Relaxed structures: amorphous As15Se66.3Te18.7

A learned potential made each cell by melting and quenching, and set its density. DFT then relaxed only the atoms.

A cell of the glass (As12Se53Te15), relaxed in r2SCAN-D3:
80
Lattice="13.6952 0 0 0 13.6952 0 0 0 13.6952" pbc="T T T"
Se 8.314 9.549 0.194
Se 7.13 11.531 0.161
Te 4.849 7.944 0.286
Te 13.561 9.058 0.372
Se 12.332 5.042 0.456
Te 7.698 1.394 0.679
Se 0.85 5.708 0.77
As 11.247 12.039 0.906
Se 13.612 11.517 0.982
Se 11.699 0.671 1.36
Se 7.032 8.2 1.638
Se 2.965 2.865 1.829
Se 8.013 12.853 1.979
Se 3.336 8.249 2.315
Se 13.576 8.051 2.772
Se 4.497 11.463 2.866
Se 7.161 2.587 2.975
Se 4.268 0.054 3.335
As 10.334 0.715 3.358
Te 4.215 6.096 3.432
As 11.534 9.132 3.352
Te 1.275 3.277 3.525
Se 9.923 7.296 3.56
As 6.377 0.732 4.309
Se 11.268 12.448 4.464
Se 11.674 2.33 4.616
Se 2.359 5.375 4.858
Te 9.156 11.161 5.013
Se 6.471 9.097 5.26
Te 4.263 10.503 5.251
Te 5.186 2.772 5.438
Se 0.885 9.993 5.368
Se 8.785 4.775 5.465
Se 12.544 5.483 5.473
Se 12.204 9.443 5.657
As 10.407 6.565 5.778
Se 1.405 0.408 6.161
Te 10.425 1.526 6.657
As 5.586 7.349 6.661
Te 1.445 11.684 7.174
Se 13.452 6.678 7.28
Se 4.183 1.609 7.478
Se 9.324 3.73 7.476
Se 9.278 11.238 7.679
Se 1.343 3.557 7.968
Se 7.593 6.898 7.952
Se 4.403 8.94 8.046
As 0.417 1.351 8.167
Te 11.639 11.897 8.235
Se 5.77 12.014 8.41
Se 7.492 13.545 8.363
As 13.118 4.83 8.784
Te 6.237 2.149 8.932
Te 2.414 7.643 9.142
Se 12.782 9.765 9.232
Se 2.013 0.317 9.683
Se 10.418 6.385 9.72
As 7.321 8.514 9.695
Se 9.7 8.568 10.163
Se 11.683 1.869 10.304
Se 0.385 5.859 10.74
Se 5.544 11.525 10.759
As 3.17 10.953 10.853
Se 9.557 2.066 11.213
Se 5.648 1.355 11.321
Se 13.453 10.575 11.324
Se 6.386 7.065 11.377
Se 3.15 8.564 11.405
As 0.594 0.066 11.668
As 8.006 5.28 11.715
Se 13.447 2.34 11.876
Te 10.97 12.099 11.924
Se 8.775 13.58 11.989
Se 4.872 3.418 12.109
Te 11.69 6.534 12.104
Se 2.569 0.135 13.1
Se 3.037 11.523 13.193
Se 6.596 4.291 13.442
Se 2.199 4.103 13.489
Se 9.412 6.044 13.476

A cell of the glass (As12Se53Te15), relaxed in r2SCAN-D3:
80
Lattice="13.6952 0 0 0 13.6952 0 0 0 13.6952" pbc="T T T"
Se 8.493 5.084 0.414
Te 1.584 5.745 0.643
As 13.667 0.126 0.834
Se 7.341 0.41 0.902
Te 2.221 3.077 0.858
Se 2.442 13.524 1.034
Se 10.68 0.708 1.113
Te 11.974 6.44 1.076
Se 9.438 7.063 1.258
Se 4.074 9.044 1.322
Se 5.394 0.981 2.064
Se 5.083 4.468 2.08
Se 0.439 10.586 2.804
As 8.979 12.143 2.94
Se 12.05 2.65 3.214
Te 1.256 6.801 3.33
Se 2.437 0.174 3.371
As 9.694 2.228 3.352
Te 5.528 8.204 3.378
As 6.239 2.775 3.468
Se 12.364 11.972 3.478
Se 12.474 7.184 3.612
Se 10.562 10.416 3.55
Se 4.347 5.969 3.73
As 3.458 11.699 3.932
Se 7.195 11.059 4.208
Se 9.566 0.121 4.61
Se 1.317 4.415 4.743
Se 1.673 10.355 4.85
Se 4.595 2.421 5.148
Te 12.64 4.086 5.309
Te 7.566 5.17 5.469
As 6.522 12.966 5.548
Se 9.433 3.438 5.643
Se 0.278 0.086 5.888
Se 4.31 12.141 6.113
Se 6.205 8.469 6.695
Se 1.503 1.809 6.905
Te 9.803 7.538 6.861
Se 11.019 9.789 6.87
Te 5.669 3.967 6.988
Se 4.165 7.594 7.277
Se 12.515 13.096 7.59
Te 10.743 1.233 7.652
Te 7.805 12.068 7.671
Se 2.919 9.609 7.752
Se 2.913 0.628 8.422
Se 7.905 8.054 8.432
Se 1.187 8.509 8.998
Te 7.264 0.615 9.144
Se 0.13 5.046 9.233
As 11.411 9.579 9.234
Se 13.667 10.432 9.553
Se 11.651 2.472 9.671
Se 10.577 11.756 9.826
Se 4.739 11.717 9.949
As 3.445 3.474 10.021
Se 8.53 4.187 10.322
Se 12.403 6.512 10.287
Te 6.323 5.506 10.381
Se 2.129 1.509 10.462
Se 2.056 5.338 10.636
Se 2.762 11.724 11.141
Se 6.078 13.306 11.167
Se 11.182 0.996 11.457
Se 4.731 8.215 11.507
Se 7.913 10.167 11.496
Se 4.819 4.12 11.924
As 9.231 5.849 11.926
As 9.864 11.41 12.121
Se 11.606 5.163 12.158
Te 2.603 9.321 12.297
Se 13.442 12.423 12.532
Se 10.93 9.357 12.658
Se 7.721 2 12.884
As 10.179 2.338 13.198
Se 0.127 2.204 13.279
Se 6.665 10.613 13.443
Te 13.197 10.132 13.638
As 5.924 8.337 13.657

A cell of the glass (As12Se53Te15), relaxed in r2SCAN-D3:
80
Lattice="13.6952 0 0 0 13.6952 0 0 0 13.6952" pbc="T T T"
Se 7.427 7.2 0.135
As 2.138 4.691 0.171
Se 1.159 13.352 0.316
Se 9.083 0.798 0.453
As 3.632 13.214 0.569
Se 5.226 6.591 0.829
Se 9.578 10.277 1.086
As 11.698 11.354 1.295
Se 0.481 3.387 1.398
Te 6.088 2.744 1.801
Te 2.835 8.962 1.945
Se 2.197 2.182 2.482
Te 10.694 3.335 2.623
Se 12.656 9.639 2.666
Se 5.98 11.605 2.765
Se 10.703 12.937 2.859
As 9.894 6.827 2.998
Se 4.033 12.934 3.021
Se 2.118 6.717 3.158
Te 1.193 10.644 3.33
Se 8.829 4.776 3.506
Se 7.439 1.643 3.643
Se 12.648 0.06 3.917
Se 11.925 6.563 4.347
As 12.387 4.228 4.413
Se 8.241 7.965 4.412
Se 2.548 3.088 4.607
As 3.919 7.118 4.619
Se 5.208 5.047 4.771
As 6.39 10.83 5.001
As 5.933 0.823 5.395
Se 10.419 10.078 5.538
Se 4.078 10.642 5.702
Se 1.079 1.898 6.009
Se 10.261 1.561 6.249
Se 7.308 12.73 6.166
Se 11.942 13.624 6.156
Se 2.193 13.555 6.314
Se 11.301 3.637 6.547
Se 6.317 6.202 6.451
As 9.448 8.105 6.498
Se 2.551 6.647 6.636
Se 7.081 2.499 6.758
Se 12.389 10.44 6.786
Se 12.986 8.154 7.128
Se 7.466 8.814 7.756
Se 3.812 0.354 7.926
Te 4.54 10.187 8.201
Te 4.382 6.278 8.332
Se 3.671 3.794 8.603
Se 8.962 5.09 8.829
Se 6.795 1.885 9.012
Se 9.546 11.485 9.091
Se 0.36 8.225 9.196
Se 2.303 10.927 9.173
Se 12.921 12.693 9.244
Se 11.129 5.831 9.453
As 8.633 9.455 9.922
Se 0.747 0.552 10.008
Se 8.917 1.434 10.009
Te 12.369 3.715 10.022
As 2.922 13.11 10.003
Se 7.506 6.086 10.357
Se 6.406 12.485 10.353
Te 4.408 3.024 10.944
As 8.703 12.897 10.899
Te 12.239 8.656 11.046
Se 6.638 10.294 11.143
Te 12.236 11.444 11.477
Se 1.991 7.802 12.123
Se 2.227 2.875 12.213
Te 4.139 6.519 12.162
Se 11.913 3.534 12.528
Te 11.073 1.097 12.62
Te 1.218 11.199 12.626
Te 8.199 5.109 12.657
Se 9.854 9.162 12.707
Se 0.453 6.25 13.155
Te 6.499 0.928 13.486
Se 3.941 11.023 13.482

A cell of the glass (As12Se53Te15), relaxed in r2SCAN-D3:
80
Lattice="13.6952 0 0 0 13.6952 0 0 0 13.6952" pbc="T T T"
Se 8.881 0.221 0.08
Se 4.585 3.742 0.403
Te 4.491 11.616 0.404
Se 12.211 2.479 0.629
Se 11.046 11.35 0.736
Se 0.728 13.106 0.772
As 13.425 10.927 0.896
Se 0.748 3.177 0.964
As 6.273 7.333 1.138
As 5.761 0.685 1.841
Se 6.99 9.498 1.762
Se 7.854 13.192 2.148
Se 7.886 5.916 2.397
Se 0.458 6.624 2.365
Te 3.544 7.165 2.54
Te 11.87 0.823 2.555
Se 4.234 12.76 2.688
Se 0.802 4.32 2.961
Se 0.101 11.049 3.265
Se 5.642 2.496 3.433
Se 9.338 7.477 3.357
Te 9.66 2.012 3.654
As 7.326 8.653 4.045
Te 3.626 9.371 4.248
Te 12.268 9.309 4.321
Se 1.986 1.858 4.629
Se 0.232 7.396 4.627
Se 10.703 3.93 4.928
Se 9.776 11.88 4.902
Te 4.226 5.669 5.038
Se 7.766 10.657 5.312
Se 1.052 13.546 5.343
Te 4.417 1.747 5.554
Se 4.172 7.952 6.284
Se 10.9 7.261 6.497
Se 7.466 2.172 6.565
Se 11.689 2.472 6.559
As 1.235 10.638 6.572
Se 7.381 4.549 6.679
Se 11.248 11.664 6.729
Se 3.555 10.875 6.832
Se 1.13 4.167 7.423
Se 5.283 5.054 7.539
Te 8.682 8.057 7.506
Se 0.922 8.305 7.479
As 0.669 0.433 7.671
Se 6.307 12.934 8.006
Se 12.523 3.977 8.095
As 9.852 13.124 8.193
Se 3.018 0.659 8.298
Te 12.35 8.027 8.525
Se 0.316 11.857 8.47
Te 7.343 1.503 9.091
Te 9.162 4.057 9.294
Se 2.154 4.278 9.497
Se 11.56 0.584 9.556
As 6.321 9.683 9.717
Se 4.309 8.373 9.835
Se 9.109 11.573 9.82
Te 8.944 6.796 9.914
Se 5.439 11.928 9.93
Se 2.639 9.987 10.094
As 2.999 2.074 10.219
As 11.319 11.04 10.676
As 0.926 7.103 11.227
Se 0.925 1.493 11.323
Se 12.532 4.474 11.668
Se 11.565 13.218 11.666
Te 10.152 3.68 11.876
Se 3.881 4.714 12.035
Se 1.298 9.366 11.979
Se 7.198 9.575 11.996
As 1.442 12.963 12.161
Te 7.135 1.401 12.432
Se 12.582 6.732 12.46
Se 7.024 7.276 12.456
Se 3.737 13.546 12.641
Se 2.836 6.727 12.702
Se 10.787 9.793 12.704
Se 6.876 3.714 13.653

A cell of the glass (As12Se53Te15), relaxed in r2SCAN-D3:
80
Lattice="13.6952 0 0 0 13.6952 0 0 0 13.6952" pbc="T T T"
Se 13.336 4.272 0.228
As 9.172 6.951 0.164
Se 0.002 7.801 0.379
As 10.137 3.397 0.62
Se 8.571 1.523 0.939
Se 7.175 8.077 1.054
Se 5.685 2.669 1.406
Se 1.976 12.323 1.488
Se 7.805 10.296 1.692
Te 3.485 3.922 1.823
Se 0.321 5.901 1.821
Se 9.192 5.222 1.885
Te 10.999 9.846 1.928
Te 4.18 11.164 2.041
Te 3.57 8.489 2.124
Se 13.591 9.375 2.078
Se 11.988 0.623 2.679
Se 5.137 0.976 3.059
As 0.516 1.332 3.405
Te 7.039 13.114 3.533
Se 10.441 2.01 3.796
Se 13.412 3.525 3.943
Se 10.739 11.356 3.943
Se 7.069 8.93 4.19
Se 3.926 4.408 4.252
Te 6.105 6.09 4.27
Se 11.71 6.58 4.255
Te 7.357 3.484 4.924
Se 0.125 9.543 5.246
Te 8.849 0.635 5.272
Se 1.445 6.378 5.314
Se 0.702 0.111 5.509
Se 9.736 6.683 5.533
Se 2.984 13.223 5.513
Se 10.216 10.063 5.847
As 1.113 4.054 5.885
Se 7.843 10.178 5.98
As 13.082 7.367 6.06
Se 5.417 6.904 6.583
Te 9.259 4.489 6.664
Se 4.246 0.987 6.866
Se 0.561 10.596 7.285
As 11.719 1.025 7.51
As 5.18 4.686 7.5
Se 13.126 4.353 7.641
Se 2.805 9.982 7.703
Se 2.91 5.047 8.251
Se 8.792 8.153 8.448
Te 5.54 11.248 8.358
Se 13.495 2.26 8.615
Se 11.992 12.702 8.78
Se 8.047 11.74 8.937
Se 9.889 1.706 8.958
As 4.646 13.616 9.026
Se 6.563 5.064 9.445
Se 10.306 6.749 9.577
Te 2.142 13.147 9.647
Se 6.788 2.737 9.688
Te 12.029 8.6 9.754
Te 2.83 3.067 9.856
Te 2.196 8.778 9.906
Se 4.252 7.343 10.154
As 8.282 9.717 10.256
As 10.483 13.606 10.478
Se 10.483 9.927 11.286
Se 12.139 1.015 11.892
Se 5.924 2.35 11.866
Se 2.39 0.208 12.048
Se 2.899 4.362 12.017
Se 0.631 5.116 12.01
Se 9.644 4.187 12.086
Te 5.642 8.245 12.154
Se 13.608 11.21 12.222
Se 7.792 5.698 12.334
As 7.949 1.11 12.361
Se 6.586 12.835 12.729
As 2.217 11.658 12.893
Se 8.359 11.385 13.276
Se 12.294 12.835 13.31
Se 3.352 7.849 13.394

A cell of the glass (As12Se53Te15), relaxed in r2SCAN-D3:
80
Lattice="13.6952 0 0 0 13.6952 0 0 0 13.6952" pbc="T T T"
As 0.516 1.099 0.296
Se 8.835 5.751 0.557
Se 3.995 6.669 0.638
As 8.138 13.135 0.596
Se 5.154 4.579 0.667
Se 11.896 12.038 0.859
Se 0.728 9.296 0.99
Se 3.209 11.997 1.038
Te 13.201 4.595 1.1
Se 2.646 0.534 1.395
Se 10.434 1.247 1.408
Se 12.179 9.81 1.44
Se 6.997 5.145 1.962
Se 8.658 9.727 2.208
As 6.509 10.879 2.265
Se 2.088 10.52 2.493
Se 10.452 3.248 2.628
Se 3.182 6.829 2.792
Se 7.249 13.103 2.86
Te 11.472 13.297 3.183
Se 11.015 6.433 3.514
Se 2.834 3.462 3.763
Te 4.406 1.55 4.024
Se 8.797 2.665 4.238
Te 5.17 7.837 4.154
As 8.802 6.971 4.35
Se 9.024 9.376 4.501
Te 0.523 3.24 5.015
Se 0.415 8.191 5.003
Te 0.324 0.526 5.094
Te 13.352 10.806 5.118
Se 5.888 4.547 5.382
Se 10.117 1.229 5.521
Se 12.341 6.822 5.468
Te 3.761 11.532 5.687
Se 6.252 12.141 5.716
Se 5.963 2.245 5.998
Se 3.878 9.004 6.009
Se 9.093 6.373 6.659
Te 11.156 10.645 6.672
Te 11.161 3.241 7.096
As 6.723 5.711 7.314
Se 2.977 5.973 7.308
Se 7.474 11.915 7.74
Te 1 0.084 7.876
Se 3.21 3.723 7.879
Te 7.919 9.355 7.851
As 0.711 5.966 8.13
Se 0.497 8.375 8.421
Se 7.206 3.779 8.619
Se 3.345 0.674 8.751
Te 12.318 1.593 8.915
Se 12.133 11.355 8.973
Te 11.297 5.589 9.259
As 4.575 12.277 9.288
Se 6.958 8.735 10.125
As 1.578 10.926 10.125
As 9.976 11.655 10.068
Se 9.611 1.624 10.327
As 3.076 3.977 10.285
Se 1.051 5.243 10.423
Se 6.279 13.506 10.402
Se 4.498 5.893 10.568
Se 10.846 8.307 10.69
Se 0.937 8.712 10.749
As 8.701 7.159 10.88
Te 6.574 4.55 11.012
As 11.872 4.099 11.314
Se 3.626 11.319 11.279
Se 10.332 13.448 11.638
Se 0.841 0.477 11.675
Se 0.026 11.946 11.694
Se 9.613 3.269 12.006
Se 10.304 10.269 11.974
Se 5.101 0.638 12.351
Se 12.114 5.932 12.873
Se 8.129 7.729 13.174
Se 6.982 1.448 13.392
Se 6.691 11.291 13.597
Se 1.404 3.319 13.671
